Relaxed structures from a DFT study of Ru on Al's site in ScAl7N8 (Cm)

They can include metastable forms and reference structures, such as a clean host or a free molecule. Learned potentials proposed many of the starting structures, and made any amorphous part.

A periodic cell (Al27N32RuSc4, charge -5), relaxed in r2SCAN:
64
Lattice="-5.0116 6.3218 5.4805 5.0116 6.3218 -5.4805 -5.0257 6.3218 -5.484" pbc="T T T"
Al 0.053 11.063 -8.2
N -0.665 9.553 -7.466
Al -2.509 9.454 -7.326
Al -2.452 12.634 -7.275
N -0.535 12.63 -7.291
Sc -0.019 9.223 -5.544
Al -4.944 9.407 -5.47
N -3.01 9.443 -5.482
N 2.07 9.444 -5.467
N -3.008 15.826 -5.482
Al -4.941 15.86 -5.471
N -3.2 6.315 -5.432
N 2.44 6.313 -5.393
N -2.934 12.634 -5.447
Sc -5.032 12.632 -5.185
Al -2.406 11.026 -4.558
N -0.535 11.085 -4.58
Al -2.404 14.241 -4.558
N -5.599 14.462 -4.552
Al -2.476 7.803 -4.547
Al 2.589 7.905 -4.501
N -5.556 7.996 -4.45
N -5.602 10.805 -4.547
N -5.556 17.269 -4.448
N -0.67 7.818 -4.298
N -3.037 10.965 -2.792
Al 0.008 11.077 -2.788
N -3.038 14.299 -2.791
N -3.066 4.745 -2.661
N 1.938 4.753 -2.685
Al -4.96 7.875 -2.721
N -3.07 7.879 -2.658
N 1.935 7.87 -2.686
Al -4.977 10.994 -2.68
N -5.717 12.639 -2.736
Al -4.974 14.277 -2.693
Al 0.029 4.773 -2.643
Al 0.025 7.851 -2.646
N -0.706 12.634 -2.077
N -5.677 9.382 -1.99
Al -2.42 3.148 -1.812
N -0.514 3.115 -1.802
Al -2.45 6.312 -1.772
Al -7.518 9.49 -1.846
Al -2.419 9.474 -1.81
N -0.513 9.51 -1.802
Al -7.353 12.629 -1.76
Al -2.749 12.631 -1.777
N -0.571 6.312 -1.736
Ru -5.206 12.618 -0.58
Sc -5.032 9.724 -0.07
Sc -0.259 12.633 -0.06
Al -4.957 6.312 0.029
N -2.941 9.499 0.015
N -3.001 6.31 0.068
N -5.545 7.861 0.903
Al -7.479 11.148 0.926
Al -2.436 4.68 0.984
Al -2.434 7.94 0.983
Al -2.423 11.041 0.978
N -5.672 11.135 1.183
Al -5.002 7.868 2.694
N -3.114 4.717 2.762
N -3.112 7.905 2.762

A periodic cell (Al27N32RuSc4, charge -4, atomic moments summing to 0.9 μB), relaxed in r2SCAN:
64
Lattice="-5.0116 6.3218 5.4805 5.0116 6.3218 -5.4805 -5.0257 6.3218 -5.484" pbc="T T T"
Al -0.003 11.019 -8.175
N -0.666 9.464 -7.399
Al -2.535 9.467 -7.316
Al -2.452 12.642 -7.326
N -0.553 12.641 -7.309
Al -2.534 15.816 -7.315
Sc 0.073 9.246 -5.493
N -3.095 9.488 -5.491
N 2.167 9.533 -5.488
N -2.909 12.642 -5.488
N -3.097 15.794 -5.492
Ru 0.495 6.315 -5.421
Al -5.017 9.494 -5.444
Sc -4.982 12.641 -5.427
Al -5.02 15.788 -5.444
Al 2.547 7.926 -4.569
Al -2.421 11.032 -4.579
N -0.547 11.091 -4.577
Al -2.42 14.251 -4.579
Al -2.597 7.86 -4.538
N -5.585 10.98 -4.474
N -5.585 14.302 -4.474
N -0.809 7.888 -4.353
N -5.563 8.055 -4.435
N -5.564 17.228 -4.436
N -3.043 11.018 -2.782
Al 0.017 11.057 -2.798
N -3.043 14.264 -2.782
N -3.132 4.735 -2.668
N 1.933 4.745 -2.713
Al 0.004 4.781 -2.745
Al -5.013 7.941 -2.693
N -3.13 7.904 -2.668
Al 0.005 7.857 -2.745
N 1.933 7.895 -2.714
Al -4.977 11.087 -2.658
Al -4.978 14.197 -2.658
N -0.607 12.641 -2.087
N -5.721 12.642 -2.042
N -0.627 6.319 -1.864
N -5.676 9.497 -1.918
Al -2.539 12.641 -1.855
N -0.519 3.148 -1.814
Al -2.421 3.168 -1.835
Al -2.515 6.319 -1.819
Al -2.419 9.471 -1.835
N -0.518 9.49 -1.815
Al -7.533 12.641 -1.815
Al -4.987 6.319 0.019
N -3.031 6.32 0.035
N -2.843 9.427 -0.009
Sc -4.938 9.715 -0.011
N -8.128 12.641 -0.02
N -2.379 12.643 -0.006
Sc -0.25 12.642 -0.033
N -5.558 7.869 0.904
Al -2.468 11.037 0.91
Al -7.61 11.099 0.943
Al -2.436 4.741 0.958
Al -2.436 7.898 0.958
N -5.823 11.071 1.129
N -3.108 4.728 2.736
Al -4.996 7.903 2.683
N -3.108 7.91 2.736

A periodic cell (Al27N32RuSc4, charge -1, atomic moments summing to 1.6 μB), relaxed in r2SCAN:
64
Lattice="-5.0116 6.3218 5.4805 5.0116 6.3218 -5.4805 -5.0257 6.3218 -5.484" pbc="T T T"
Al 0.039 10.979 -8.225
N -0.642 9.43 -7.438
Al -2.513 9.476 -7.341
Al -2.436 12.584 -7.277
N -0.566 12.34 -7.134
N -2.928 6.329 -5.488
Al 0.021 6.317 -5.473
N 1.969 6.326 -5.463
Al -4.966 9.541 -5.501
N -3.014 9.502 -5.476
Sc -0.049 9.517 -5.496
N 2.018 9.518 -5.495
N -2.983 12.647 -5.466
Al -5.001 15.81 -5.452
N -3.054 15.802 -5.462
Sc -5.014 6.361 -5.405
N -5.661 8.092 -4.671
Al 2.537 7.944 -4.575
N -0.56 7.818 -4.503
Al -2.457 7.893 -4.541
N -5.602 11.012 -4.522
Al -2.469 11.092 -4.523
Al -2.471 14.208 -4.536
N -5.609 14.321 -4.498
N -5.622 17.276 -4.488
N -0.603 11.149 -4.427
Al 0.024 4.756 -2.774
Al -4.976 11.114 -2.764
N -3.065 4.714 -2.747
N 1.924 4.742 -2.735
N -2.992 7.906 -2.727
Al 0.057 7.881 -2.744
N 2.015 7.879 -2.715
N -3.073 11.064 -2.716
Al 0.018 11.094 -2.694
Al -4.978 14.233 -2.746
N -3.071 14.238 -2.72
Ru -5.109 7.811 -2.631
N -0.619 6.318 -1.972
N -0.525 3.187 -1.853
Al -2.519 6.313 -1.851
N -5.727 9.705 -1.923
N -0.616 12.651 -1.887
Al -2.436 3.167 -1.826
Al -7.553 9.529 -1.838
Al -2.439 9.48 -1.826
N -0.505 9.471 -1.817
Al -7.459 12.654 -1.833
N -5.544 12.681 -1.838
Al -2.492 12.651 -1.824
Sc -5.02 9.432 -0.073
N -3.016 6.326 0.022
Sc -0.021 6.347 -0.031
N -2.937 9.486 -0.007
Al -4.968 6.297 0.083
Al -2.463 4.734 0.945
Al -2.463 7.923 0.941
Al -7.459 11.074 0.925
Al -2.471 11.051 0.939
N -5.613 7.79 1.012
N -5.584 11.136 0.95
N -3.101 4.783 2.748
Al -4.994 7.886 2.763
N -3.086 7.891 2.75

A periodic cell (Al27N32RuSc4, charge -1, atomic moments summing to 3.5 μB), relaxed in r2SCAN:
64
Lattice="-5.0116 6.3218 5.4805 5.0116 6.3218 -5.4805 -5.0257 6.3218 -5.484" pbc="T T T"
Al 0.028 10.993 -8.216
N -0.641 9.435 -7.438
Al -2.514 9.48 -7.34
Al -2.462 12.615 -7.292
Al -2.583 15.831 -7.322
N -0.598 12.374 -7.145
N -2.936 6.33 -5.49
N 1.972 6.316 -5.467
Al -4.975 9.526 -5.497
N -3.022 9.492 -5.477
Sc -0.038 9.516 -5.499
N 2.025 9.515 -5.496
N -2.98 12.648 -5.461
Sc -5.022 6.357 -5.434
Al -4.996 15.815 -5.444
N -3.057 15.803 -5.45
N -5.686 8.071 -4.653
Al 2.506 7.935 -4.552
N -0.538 7.816 -4.528
Al -2.427 7.89 -4.55
N -5.602 10.996 -4.513
Al -2.476 11.085 -4.524
Al -2.474 14.21 -4.535
N -5.612 14.323 -4.498
N -5.615 17.292 -4.487
N -0.607 11.147 -4.431
Al 0.035 4.751 -2.767
Al -4.988 11.092 -2.752
N -3.071 4.722 -2.738
N 1.93 4.741 -2.74
Ru -5.044 7.842 -2.65
N -2.828 7.915 -2.736
Al 0.005 7.884 -2.741
N 1.926 7.884 -2.718
N -3.081 11.055 -2.712
Al 0.022 11.097 -2.699
Al -4.981 14.232 -2.746
N -3.074 14.238 -2.72
N -0.595 6.297 -1.951
N -0.526 3.179 -1.853
N -5.763 9.672 -1.911
N -0.622 12.657 -1.904
Al -2.438 3.167 -1.825
Al -2.478 6.311 -1.849
Al -2.41 9.483 -1.823
N -0.488 9.497 -1.802
Al -2.501 12.649 -1.829
Al -7.459 12.65 -1.834
N -5.545 12.671 -1.84
Sc -5.021 9.456 -0.056
N -3.021 6.323 0.016
Sc -0.012 6.338 -0.015
N -2.938 9.487 -0.007
Al -4.981 12.637 0.003
Al -4.98 6.293 0.077
Al -2.463 4.732 0.945
Al -2.466 7.922 0.937
Al -2.468 11.049 0.939
Al -7.468 11.078 0.93
N -5.608 7.801 0.998
N -5.59 11.145 0.959
N -3.101 4.786 2.744
N -3.084 7.891 2.748
Al -4.991 7.889 2.754

A periodic cell (Al27N32RuSc4, charge +1), relaxed in r2SCAN:
64
Lattice="-5.0116 6.3218 5.4805 5.0116 6.3218 -5.4805 -5.0257 6.3218 -5.484" pbc="T T T"
Al 0.042 10.987 -8.229
N -0.65 9.468 -7.423
Al -2.528 9.475 -7.334
Al -2.486 12.599 -7.281
Al -2.602 15.839 -7.302
N -0.552 12.527 -7.234
Al 0.008 6.318 -5.456
N 1.961 6.317 -5.468
Al -4.955 9.532 -5.495
N -3.03 9.489 -5.469
Sc -0.043 9.488 -5.485
N 2.033 9.488 -5.485
N -2.985 12.644 -5.472
N -3.062 15.806 -5.458
Al -5.014 15.802 -5.446
Al 2.478 7.915 -4.575
N -5.648 8.024 -4.585
N -0.59 7.807 -4.484
Al -2.478 7.887 -4.547
N -5.611 10.967 -4.493
Al -2.478 11.085 -4.535
N -0.604 11.154 -4.479
Al -2.486 14.209 -4.535
N -5.617 14.32 -4.486
N -5.617 17.301 -4.492
Al -4.963 11.103 -2.756
N -3.08 4.718 -2.728
N 1.917 4.746 -2.725
Al 0.009 4.759 -2.735
Ru -5.206 7.911 -2.72
N -3.105 7.906 -2.725
Al 0.034 7.878 -2.731
N 1.999 7.883 -2.72
N -3.079 11.049 -2.722
Al 0.008 11.082 -2.73
Al -4.991 14.239 -2.734
N -3.085 14.236 -2.722
N -0.641 6.327 -1.945
N -5.707 9.578 -1.916
N -0.638 12.645 -1.935
Al -2.448 3.156 -1.824
N -0.533 3.162 -1.826
Al -2.531 6.306 -1.833
Al -2.447 9.487 -1.82
N -0.521 9.473 -1.822
Al -7.468 12.649 -1.834
N -5.553 12.649 -1.824
Al -2.519 12.646 -1.84
N -3.026 6.32 0.028
Sc -0.036 6.332 -0.001
Sc -5.009 9.492 0.025
N -2.95 9.485 0.003
N -7.967 12.642 -0.006
Sc 0.01 12.623 -0.023
Al -4.957 6.307 0.086
Al -2.471 4.719 0.948
Al -7.489 11.075 0.944
Al -2.475 11.054 0.948
N -5.609 7.813 0.984
Al -2.468 7.918 0.953
N -5.609 11.152 0.986
Al -4.993 7.886 2.749
N -3.098 4.766 2.754
N -3.089 7.887 2.756

A periodic cell (Al27N32RuSc4, charge +1, atomic moments summing to 1.8 μB), relaxed in r2SCAN:
64
Lattice="-5.0116 6.3218 5.4805 5.0116 6.3218 -5.4805 -5.0257 6.3218 -5.484" pbc="T T T"
Al 0.041 10.959 -8.233
N -0.65 9.45 -7.423
Al -2.526 9.469 -7.333
Al -2.497 12.588 -7.278
Al -2.596 15.831 -7.324
N -0.531 12.472 -7.191
N -2.976 6.321 -5.483
Al 0.018 6.319 -5.461
N 1.976 6.33 -5.46
N -3.028 9.492 -5.467
Sc -0.051 9.495 -5.481
N 2.023 9.501 -5.485
Al -4.961 9.564 -5.5
N -2.975 12.642 -5.471
Al -5.004 15.811 -5.451
N -3.046 15.803 -5.47
Al -2.479 7.881 -4.556
Al 2.484 7.938 -4.56
N -5.656 8.119 -4.554
N -0.596 7.803 -4.487
N -5.611 11.008 -4.515
Al -2.475 11.084 -4.525
Al -2.48 14.209 -4.533
N -5.618 14.332 -4.49
N -5.618 17.306 -4.496
N -0.605 11.15 -4.449
Al 0.013 4.748 -2.755
Al -4.972 11.114 -2.778
N -3.08 4.708 -2.735
N 1.923 4.741 -2.726
Ru -5.158 7.83 -2.671
N -3.098 7.886 -2.715
Al 0.028 7.872 -2.736
N 1.98 7.869 -2.713
N -3.082 11.05 -2.716
Al 0.009 11.084 -2.706
Al -4.993 14.231 -2.736
N -3.085 14.232 -2.725
N -0.64 6.315 -1.958
N -5.719 9.588 -2.014
N -0.63 12.652 -1.911
Al -2.448 3.151 -1.822
N -0.533 3.168 -1.832
Al -2.517 6.28 -1.825
Al -2.448 9.49 -1.809
N -0.527 9.465 -1.817
Al -7.476 12.647 -1.83
N -5.556 12.649 -1.822
Al -2.512 12.649 -1.834
Sc -0.019 0.032 0.02
N -3.028 6.323 0.027
Sc -0.026 6.354 -0.016
Sc -5.039 9.471 -0.04
N -2.97 9.485 0
Al -4.957 6.297 0.116
Al -2.47 4.729 0.949
Al -7.485 11.075 0.934
Al -2.481 11.05 0.943
N -5.606 7.816 0.99
Al -2.472 7.924 0.953
N -5.599 11.139 0.962
N -3.101 4.766 2.754
Al -4.991 7.891 2.753
N -3.089 7.885 2.757

A periodic cell (Al27N32RuSc4, charge +3), relaxed in r2SCAN:
64
Lattice="-5.0116 6.3218 5.4805 5.0116 6.3218 -5.4805 -5.0257 6.3218 -5.484" pbc="T T T"
Al 0.058 10.948 -8.278
N -0.629 9.472 -7.426
Al -2.506 9.464 -7.343
Al -2.537 12.61 -7.304
N -0.493 12.621 -7.298
Al -2.636 15.804 -7.32
Al 0.04 6.305 -5.462
N 2.001 6.311 -5.472
N -3.015 9.473 -5.472
Sc -0.014 9.477 -5.493
N 2.07 9.465 -5.483
Al -4.926 9.554 -5.519
N -2.944 12.633 -5.49
Al -4.98 15.787 -5.46
N -3.019 15.794 -5.473
Al -2.44 7.862 -4.616
Al 2.437 7.898 -4.552
N -0.58 7.791 -4.495
N -5.636 8.081 -4.467
N -5.599 10.945 -4.486
Al -2.447 11.07 -4.541
N -0.575 11.15 -4.495
Al -2.467 14.202 -4.533
N -5.598 14.312 -4.496
N -5.602 17.29 -4.524
Al -4.93 11.128 -2.772
N -3.074 4.706 -2.734
Al 0.031 4.742 -2.749
N 1.949 4.743 -2.729
Ru -5.041 7.886 -2.722
N -3.109 7.905 -2.738
Al 0.023 7.868 -2.738
N 1.956 7.868 -2.723
N -3.056 11.038 -2.727
Al 0.03 11.075 -2.734
Al -4.977 14.229 -2.737
N -3.073 14.224 -2.732
N -5.681 9.493 -2.043
N -0.628 6.31 -1.943
N -0.611 12.639 -1.937
Al -2.43 3.13 -1.828
N -0.512 3.153 -1.823
Al -2.481 6.231 -1.804
Al -2.405 9.524 -1.785
N -0.508 9.463 -1.829
Al -7.462 12.636 -1.839
N -5.539 12.63 -1.818
Al -2.494 12.647 -1.85
N -3.015 6.307 0.019
Sc -0.009 6.325 0.004
Sc -5.034 9.483 -0.001
N -2.97 9.473 -0.003
N -7.993 12.629 -0.013
Sc -0.018 12.635 -0.022
Al -4.936 6.32 0.126
Al -2.453 7.915 0.949
Al -2.468 11.036 0.937
Al -7.478 11.071 0.93
Al -2.464 4.7 0.952
N -5.587 7.825 0.987
N -5.592 11.14 0.975
Al -4.961 7.883 2.748
N -3.072 4.744 2.753
N -3.063 7.877 2.751

A periodic cell (Al27N32RuSc4, charge +3, atomic moments summing to 1.7 μB), relaxed in r2SCAN:
64
Lattice="-5.0116 6.3218 5.4805 5.0116 6.3218 -5.4805 -5.0257 6.3218 -5.484" pbc="T T T"
Al 0.054 10.961 -8.265
N -0.639 9.484 -7.415
Al -2.519 9.476 -7.338
Al -2.544 12.623 -7.301
N -0.54 12.635 -7.305
Al -2.638 15.813 -7.316
Al 0.032 6.319 -5.455
N 1.998 6.323 -5.465
N -3.034 9.486 -5.467
Sc -0.004 9.49 -5.489
N 2.078 9.476 -5.475
Al -4.946 9.567 -5.508
N -2.955 12.644 -5.487
Al -4.987 15.796 -5.452
N -3.021 15.808 -5.47
Al -2.442 7.885 -4.627
N -0.587 7.811 -4.492
Al 2.437 7.91 -4.545
N -5.615 8.04 -4.471
N -5.601 10.971 -4.491
Al -2.46 11.085 -4.543
N -0.585 11.157 -4.498
Al -2.472 14.209 -4.532
N -5.605 14.326 -4.486
N -5.606 17.297 -4.512
Al -4.943 11.134 -2.777
N -3.079 4.715 -2.725
Al 0.022 4.757 -2.735
N 1.934 4.752 -2.724
Ru -5.03 7.905 -2.725
N -3.116 7.916 -2.729
Al 0.016 7.881 -2.735
N 1.947 7.884 -2.721
N -3.068 11.051 -2.725
Al 0.031 11.085 -2.741
Al -4.983 14.241 -2.731
N -3.08 14.237 -2.729
N -5.653 9.485 -1.991
N -0.638 6.328 -1.94
N -0.621 12.642 -1.945
Al -2.434 3.14 -1.824
N -0.519 3.157 -1.817
Al -2.492 6.243 -1.799
N -0.513 9.479 -1.826
Al -2.403 9.558 -1.778
Al -7.462 12.645 -1.835
N -5.542 12.635 -1.814
Al -2.502 12.66 -1.847
N -3.029 6.319 0.021
Sc -0.013 6.345 0.006
Sc -5.027 9.499 0.036
N -2.965 9.485 0.002
N -7.988 12.641 -0.006
Sc -0.01 12.619 -0.037
Al -4.945 6.329 0.121
Al -7.479 11.083 0.942
Al -2.468 11.05 0.949
Al -2.458 4.721 0.952
N -5.595 7.828 0.992
Al -2.458 7.922 0.955
N -5.598 11.161 0.99
N -3.068 4.751 2.757
Al -4.967 7.888 2.753
N -3.068 7.886 2.757

A periodic cell (Al27N32RuSc4, charge -3, atomic moments summing to 1.7 μB), relaxed in r2SCAN:
64
Lattice="-5.0116 6.3218 5.4805 5.0116 6.3218 -5.4805 -5.0257 6.3218 -5.484" pbc="T T T"
Al 0.045 10.981 -8.243
N -0.637 9.393 -7.475
Al -2.502 9.505 -7.362
Al -2.464 12.629 -7.299
N -0.689 12.108 -6.997
N -2.908 6.343 -5.486
N 1.98 6.332 -5.456
Al -4.966 9.534 -5.476
N -3.003 9.539 -5.506
N 2.02 9.534 -5.496
Sc -0.049 9.59 -5.531
N -3.024 12.671 -5.46
Al -4.982 15.806 -5.462
N -3.037 15.797 -5.469
Sc -5 6.39 -5.28
N -0.529 7.85 -4.588
Al -2.42 7.938 -4.576
N -5.671 8.119 -4.615
Al 2.539 7.958 -4.526
N -5.588 11.024 -4.529
Al -2.462 11.126 -4.524
Al -2.476 14.207 -4.526
N -5.598 14.313 -4.512
N -5.635 17.24 -4.499
N -0.598 11.176 -4.368
N -3.051 4.689 -2.77
Al 0 4.762 -2.797
N 1.897 4.751 -2.758
Al -0.056 7.903 -2.775
N -2.807 8.033 -2.802
Al -4.975 11.076 -2.766
Al -4.971 14.205 -2.758
N 1.865 7.899 -2.728
N -3.067 11.106 -2.71
Al 0.04 11.116 -2.651
N -3.066 14.239 -2.705
Ru -5.084 7.501 -2.462
N -0.681 6.309 -2.011
N -5.716 9.646 -1.98
Al -2.658 6.403 -1.91
Al -7.529 9.483 -1.87
N -5.541 12.658 -1.855
Al -2.428 3.178 -1.82
N -0.52 3.195 -1.837
Al -2.416 9.523 -1.838
N -0.493 9.511 -1.796
Al -7.452 12.652 -1.829
Al -2.463 12.667 -1.803
N -0.585 12.668 -1.819
Sc -0.061 6.343 -0.083
Sc -5.024 9.341 -0.148
N -2.991 6.325 0.047
N -2.938 9.486 -0.016
Al -4.974 12.636 -0.013
Al -4.958 6.328 0.086
Al -2.454 7.93 0.934
Al -2.481 11.047 0.931
Al -7.433 11.072 0.909
N -5.563 11.113 0.907
Al -2.448 4.74 0.951
N -5.629 7.787 1.077
N -3.083 4.786 2.755
Al -4.984 7.891 2.8
N -3.075 7.898 2.751

A periodic cell (Al27N32RuSc4, charge -2, atomic moments summing to 2.5 μB), relaxed in r2SCAN:
64
Lattice="-5.0116 6.3218 5.4805 5.0116 6.3218 -5.4805 -5.0257 6.3218 -5.484" pbc="T T T"
Al 0.017 11.019 -8.213
N -0.646 9.436 -7.443
Al -2.52 9.483 -7.342
Al -2.476 12.623 -7.296
Al -2.591 15.819 -7.333
N -0.644 12.366 -7.148
N 1.96 6.313 -5.464
Al -5 9.509 -5.471
N -3.029 9.492 -5.478
Sc -0.045 9.533 -5.503
N 2.01 9.525 -5.497
N -2.993 12.647 -5.455
Sc -5.013 6.393 -5.363
Al -5.003 15.825 -5.439
N -3.07 15.799 -5.448
N -0.518 7.814 -4.558
Al -2.411 7.891 -4.565
N -5.728 8.081 -4.621
Al 2.491 7.94 -4.535
N -5.609 11.006 -4.523
Al -2.481 11.088 -4.519
Al -2.48 14.211 -4.533
N -5.615 14.324 -4.499
N -5.624 17.294 -4.482
N -0.614 11.16 -4.423
Al 0.029 4.731 -2.781
Al -5.004 11.069 -2.757
N -3.071 4.718 -2.743
N 1.918 4.736 -2.741
N -2.663 7.932 -2.746
Al -0.04 7.883 -2.745
N 1.888 7.878 -2.714
N -3.086 11.062 -2.706
Al 0.019 11.114 -2.688
Al -4.985 14.231 -2.747
N -3.079 14.238 -2.715
Ru -4.79 7.839 -2.617
N -0.592 6.27 -1.956
Al -2.484 6.313 -1.854
N -5.8 9.671 -1.937
N -5.55 12.668 -1.853
N -0.619 12.664 -1.871
Al -2.444 3.167 -1.822
N -0.534 3.171 -1.845
Al -2.401 9.496 -1.815
N -0.477 9.515 -1.794
Al -7.462 12.645 -1.837
Al -2.497 12.653 -1.815
Sc -5.013 9.398 -0.133
Al -5 6.311 0.045
N -3.024 6.325 0.015
Sc -0.017 6.34 -0.024
N -2.92 9.493 -0.001
N -7.927 12.648 -0.013
Al -4.985 12.618 -0.008
Al -2.469 4.736 0.945
Al -2.468 7.925 0.935
Al -7.456 11.066 0.92
N -5.582 11.114 0.939
Al -2.473 11.052 0.942
N -5.622 7.796 1.014
N -3.11 4.791 2.738
N -3.086 7.89 2.748
Al -4.998 7.884 2.762

A periodic cell (Al27N32RuSc4, atomic moments summing to 0.8 μB), relaxed in r2SCAN:
64
Lattice="-5.0116 6.3218 5.4805 5.0116 6.3218 -5.4805 -5.0257 6.3218 -5.484" pbc="T T T"
Al 0.053 10.968 -8.226
N -0.635 9.443 -7.428
Al -2.511 9.476 -7.338
Al -2.46 12.588 -7.279
Al -2.56 15.839 -7.334
N -0.54 12.421 -7.165
N -2.946 6.329 -5.488
Al 0.035 6.319 -5.47
N 1.99 6.336 -5.463
N -3.01 9.5 -5.474
Sc -0.036 9.506 -5.487
N 2.033 9.514 -5.492
Al -4.955 9.556 -5.495
N -2.964 12.648 -5.468
Al -4.988 15.819 -5.454
N -3.035 15.807 -5.472
Sc -5.022 6.372 -5.442
Al -2.457 7.892 -4.55
Al 2.528 7.952 -4.559
N -5.642 8.115 -4.587
N -0.567 7.81 -4.5
N -5.592 11.026 -4.532
Al -2.461 11.09 -4.527
Al -2.462 14.213 -4.537
N -5.601 14.336 -4.496
N -5.603 17.304 -4.493
N -0.593 11.15 -4.439
Al 0.03 4.749 -2.77
Al -4.967 11.107 -2.782
N -3.061 4.714 -2.744
N 1.935 4.742 -2.734
N -3.017 7.894 -2.722
Al 0.052 7.876 -2.744
N 1.999 7.872 -2.715
N -3.068 11.058 -2.719
Al 0.026 11.092 -2.7
Al -4.976 14.232 -2.743
N -3.068 14.238 -2.725
Ru -5.103 7.813 -2.641
N -0.615 6.313 -1.97
N -5.717 9.63 -1.996
N -0.613 12.657 -1.902
Al -2.431 3.162 -1.826
N -0.518 3.176 -1.841
Al -2.5 6.298 -1.84
Al -2.428 9.486 -1.825
N -0.502 9.471 -1.82
Al -7.458 12.654 -1.834
N -5.539 12.66 -1.833
Al -2.494 12.652 -1.833
Sc -5.019 9.451 -0.078
N -3.011 6.33 0.021
Sc -0.007 6.362 -0.031
N -2.942 9.491 -0.01
Al -4.948 6.294 0.103
Al -2.45 4.739 0.943
Al -2.455 7.93 0.943
Al -7.461 11.078 0.925
N -5.577 11.133 0.946
Al -2.464 11.054 0.937
N -5.594 7.808 0.996
N -3.09 4.78 2.746
N -3.075 7.892 2.75
Al -4.979 7.894 2.753

A periodic cell (Al27N32RuSc4, atomic moments summing to 2.6 μB), relaxed in r2SCAN:
64
Lattice="-5.0116 6.3218 5.4805 5.0116 6.3218 -5.4805 -5.0257 6.3218 -5.484" pbc="T T T"
Al 0.041 10.973 -8.235
N -0.641 9.445 -7.431
Al -2.515 9.473 -7.337
Al -2.464 12.59 -7.281
Al -2.561 15.847 -7.318
N -0.543 12.413 -7.182
Al 0.023 6.321 -5.469
N 1.974 6.325 -5.463
Al -4.966 9.537 -5.501
N -3.019 9.493 -5.472
Sc -0.04 9.502 -5.49
N 2.03 9.506 -5.493
N -2.97 12.642 -5.47
Al -4.997 15.809 -5.453
N -3.047 15.804 -5.465
Sc -5.023 6.352 -5.443
Al -2.462 7.885 -4.553
Al 2.522 7.935 -4.571
N -5.654 8.081 -4.624
N -0.574 7.812 -4.493
N -5.599 11.001 -4.515
Al -2.467 11.084 -4.526
Al -2.47 14.21 -4.537
N -5.607 14.324 -4.496
N -5.615 17.29 -4.497
N -0.597 11.15 -4.449
Al 0.024 4.755 -2.763
Al -4.971 11.122 -2.764
N -3.068 4.715 -2.74
N 1.93 4.744 -2.73
N -3.03 7.899 -2.718
Al 0.052 7.881 -2.739
N 2.004 7.878 -2.714
N -3.073 11.058 -2.718
Al 0.019 11.091 -2.709
Al -4.979 14.238 -2.743
N -3.072 14.237 -2.725
Ru -5.093 7.842 -2.629
N -0.621 6.321 -1.962
N -5.716 9.666 -1.947
N -0.62 12.651 -1.909
Al -2.436 3.16 -1.827
N -0.523 3.18 -1.847
Al -2.503 6.29 -1.833
Al -2.433 9.493 -1.813
N -0.509 9.472 -1.82
Al -7.461 12.653 -1.834
N -5.544 12.677 -1.832
Al -2.498 12.652 -1.831
N -3.017 6.321 0.023
Sc -0.014 6.344 -0.02
Sc -5.02 9.462 -0.045
N -2.944 9.486 -0.002
N -7.955 12.647 -0.007
Al -4.963 6.302 0.086
Al -2.461 4.727 0.947
Al -2.462 7.922 0.945
Al -7.468 11.076 0.929
Al -2.47 11.052 0.941
N -5.605 7.804 0.995
N -5.589 11.147 0.961
N -3.095 4.777 2.749
Al -4.988 7.889 2.754
N -3.083 7.89 2.75

A periodic cell (Al27N32RuSc4, charge +2, atomic moments summing to 0.9 μB), relaxed in r2SCAN:
64
Lattice="-5.0116 6.3218 5.4805 5.0116 6.3218 -5.4805 -5.0257 6.3218 -5.484" pbc="T T T"
Al 0.04 10.967 -8.253
N -0.65 9.474 -7.418
Al -2.529 9.473 -7.334
Al -2.53 12.611 -7.291
N -0.541 12.58 -7.266
Al -2.625 15.82 -7.315
Al 0.017 6.317 -5.455
N 1.975 6.321 -5.464
N -3.035 9.484 -5.467
Sc -0.032 9.487 -5.484
N 2.046 9.482 -5.479
Al -4.955 9.55 -5.497
N -2.971 12.642 -5.478
Al -5.003 15.801 -5.452
N -3.045 15.804 -5.466
Al -2.468 7.879 -4.582
Al 2.452 7.914 -4.551
N -0.596 7.804 -4.487
N -5.65 8.058 -4.504
N -5.612 10.974 -4.494
Al -2.473 11.081 -4.536
N -0.599 11.155 -4.485
Al -2.484 14.21 -4.532
N -5.617 14.325 -4.488
N -5.618 17.302 -4.506
Al -4.96 11.116 -2.767
N -3.087 4.715 -2.728
N 1.923 4.748 -2.723
Al 0.01 4.753 -2.737
Ru -5.099 7.884 -2.704
N -3.102 7.908 -2.727
Al 0.015 7.876 -2.732
N 1.954 7.877 -2.716
N -3.079 11.049 -2.721
Al 0.012 11.084 -2.729
Al -4.995 14.237 -2.732
N -3.089 14.234 -2.725
N -5.701 9.525 -1.985
N -0.645 6.321 -1.942
N -0.634 12.647 -1.933
Al -2.448 3.146 -1.821
N -0.532 3.16 -1.818
Al -2.512 6.271 -1.815
Al -2.434 9.516 -1.796
N -0.526 9.474 -1.823
Al -7.475 12.644 -1.833
N -5.555 12.64 -1.817
Al -2.517 12.652 -1.841
N -3.034 6.319 0.025
Sc -0.028 6.339 0.003
Sc -5.034 9.494 0.012
N -2.972 9.484 0.004
N -7.992 12.639 -0.006
Sc -0.017 12.639 -0.018
Al -4.957 6.319 0.113
Al -7.492 11.077 0.94
Al -2.481 11.05 0.946
Al -2.472 4.718 0.951
N -5.606 7.826 0.989
Al -2.47 7.922 0.955
N -5.609 11.151 0.985
N -3.092 4.757 2.755
Al -4.985 7.889 2.753
N -3.084 7.885 2.757
